Relaxed surfaces of MgPdTe (F-43m)

Miller indices refer to the conventional cell with roughly a = 6.4 Å. A slab's termination, or an adsorbate's site, needn't be the most stable one. Unless it was free, the lattice is the bulk crystal's, which may come from another functional.

A (110) slab with H added as an adsorbate (1 H, 8 Mg, 8 Pd and 8 Te atoms), relaxed in r2SCAN with the first 12 atoms held:
25
Lattice="4.4978 6.3609 0 -4.4978 6.3609 0 0 0 21.0667" pbc="T T F"
Te 0 3.221 5.819
Te 0 9.582 5.819
Pd -2.249 7.966 6.103
Pd 2.249 7.966 6.103
Mg 0 0.11 6.155
Mg 0 6.471 6.155
Mg -2.249 3.181 8.118
Mg 2.249 3.181 8.118
Te -2.249 6.273 8.138
Te 2.249 6.273 8.138
Pd 0 4.691 8.243
Pd 0 11.052 8.243
Te 0 3.077 10.343
Pd 2.237 7.853 10.333
Pd -2.251 7.855 10.366
Te -0.007 9.414 10.432
Mg -0.004 12.706 10.452
Mg 0.014 6.223 10.625
Pd -0.024 11.074 12.439
Mg -2.177 3.095 12.549
Mg 2.137 3.189 12.551
Te -2.242 6.31 12.687
Te 2.256 6.38 12.709
Pd -0.121 4.65 12.835
H 0.57 3.346 13.675

A (110) slab with H added as an adsorbate (1 H, 8 Mg, 8 Pd and 8 Te atoms), relaxed in r2SCAN with the first 12 atoms held:
25
Lattice="4.4978 6.3609 0 -4.4978 6.3609 0 0 0 21.0667" pbc="T T F"
Te 0 3.221 5.819
Te 0 9.582 5.819
Pd -2.249 7.966 6.103
Pd 2.249 7.966 6.103
Mg 0 0.11 6.155
Mg 0 6.471 6.155
Mg -2.249 3.181 8.118
Mg 2.249 3.181 8.118
Te -2.249 6.273 8.138
Te 2.249 6.273 8.138
Pd 0 4.691 8.243
Pd 0 11.052 8.243
Te 0 3.039 10.286
Pd -2.243 7.847 10.374
Pd 2.243 7.847 10.374
Te 0 9.404 10.445
Mg 0 12.675 10.467
Mg 0 6.207 10.643
Pd 0 11.045 12.451
Mg -2.03 3.15 12.58
Mg 2.03 3.15 12.58
Te -2.264 6.349 12.72
Te 2.264 6.349 12.72
Pd 0 4.763 12.918
H 0 3.208 13.58

A (110) slab with OH added as an adsorbate (1 H, 8 Mg, 1 O, 8 Pd and 8 Te atoms), relaxed in r2SCAN with the first 12 atoms held:
26
Lattice="4.4978 6.3609 0 -4.4978 6.3609 0 0 0 21.0667" pbc="T T F"
Te 0 3.221 5.819
Te 0 9.582 5.819
Pd -2.249 7.966 6.103
Pd 2.249 7.966 6.103
Mg 0 0.11 6.155
Mg 0 6.471 6.155
Mg -2.249 3.181 8.118
Mg 2.249 3.181 8.118
Te -2.249 6.273 8.138
Te 2.249 6.273 8.138
Pd 0 4.691 8.243
Pd 0 11.052 8.243
Mg 0.003 0.104 10.301
Pd -2.203 7.872 10.367
Pd 2.199 7.897 10.406
Te -0.016 9.473 10.355
Te 0.008 3.064 10.474
Mg 0.012 6.281 10.484
Pd 0.065 11.355 12.295
Pd 0.259 4.7 12.494
Te -2.111 6.199 12.662
Mg -1.904 9.34 12.705
Te 2.32 6.335 12.763
Mg 1.473 9.11 12.84
O -0.255 8.965 13.775
H -0.349 8.305 14.469

A (110) slab with OH added as an adsorbate (1 H, 8 Mg, 1 O, 8 Pd and 8 Te atoms), relaxed in r2SCAN with the first 12 atoms held:
26
Lattice="4.4978 6.3609 0 -4.4978 6.3609 0 0 0 21.0667" pbc="T T F"
Te 0 3.221 5.819
Te 0 9.582 5.819
Pd -2.249 7.966 6.103
Pd 2.249 7.966 6.103
Mg 0 0.11 6.155
Mg 0 6.471 6.155
Mg -2.249 3.181 8.118
Mg 2.249 3.181 8.118
Te -2.249 6.273 8.138
Te 2.249 6.273 8.138
Pd 0 4.691 8.243
Pd 0 11.052 8.243
Pd 2.243 7.883 10.31
Te 0.024 3.106 10.402
Mg 4.484 6.366 10.433
Pd -2.25 7.851 10.357
Te -0.016 9.413 10.417
Mg 0.012 6.251 10.594
Pd -0.061 11.091 12.416
Mg -2.22 3.141 12.492
Mg -2.242 9.431 12.606
Pd -0.2 4.78 12.73
Te -2.306 6.295 12.675
Te 2.249 6.416 12.694
O 0.911 3.208 13.918
H 1.003 3.5 14.825

A (110) slab (8 Mg, 8 Pd and 8 Te atoms), relaxed in r2SCAN with the first 12 atoms held:
24
Lattice="4.4978 6.3609 0 -4.4978 6.3609 0 0 0 21.0667" pbc="T T F"
Te 0 3.221 5.819
Te 0 9.582 5.819
Pd -2.249 7.966 6.103
Pd 2.249 7.966 6.103
Mg 0 0.11 6.155
Mg 0 6.471 6.155
Mg -2.249 3.181 8.118
Mg 2.249 3.181 8.118
Te -2.249 6.273 8.138
Te 2.249 6.273 8.138
Pd 0 4.691 8.243
Pd 0 11.052 8.243
Pd -2.25 7.87 10.322
Pd 2.25 7.875 10.319
Mg -0.001 0.003 10.446
Te 0.001 3.097 10.432
Mg 0.001 6.366 10.444
Te -0.001 9.457 10.43
Mg -2.25 3.299 12.41
Mg 2.247 3.293 12.411
Pd -0.002 4.793 12.461
Pd -0.003 11.151 12.46
Te 2.248 6.409 12.746
Te -2.252 6.408 12.752
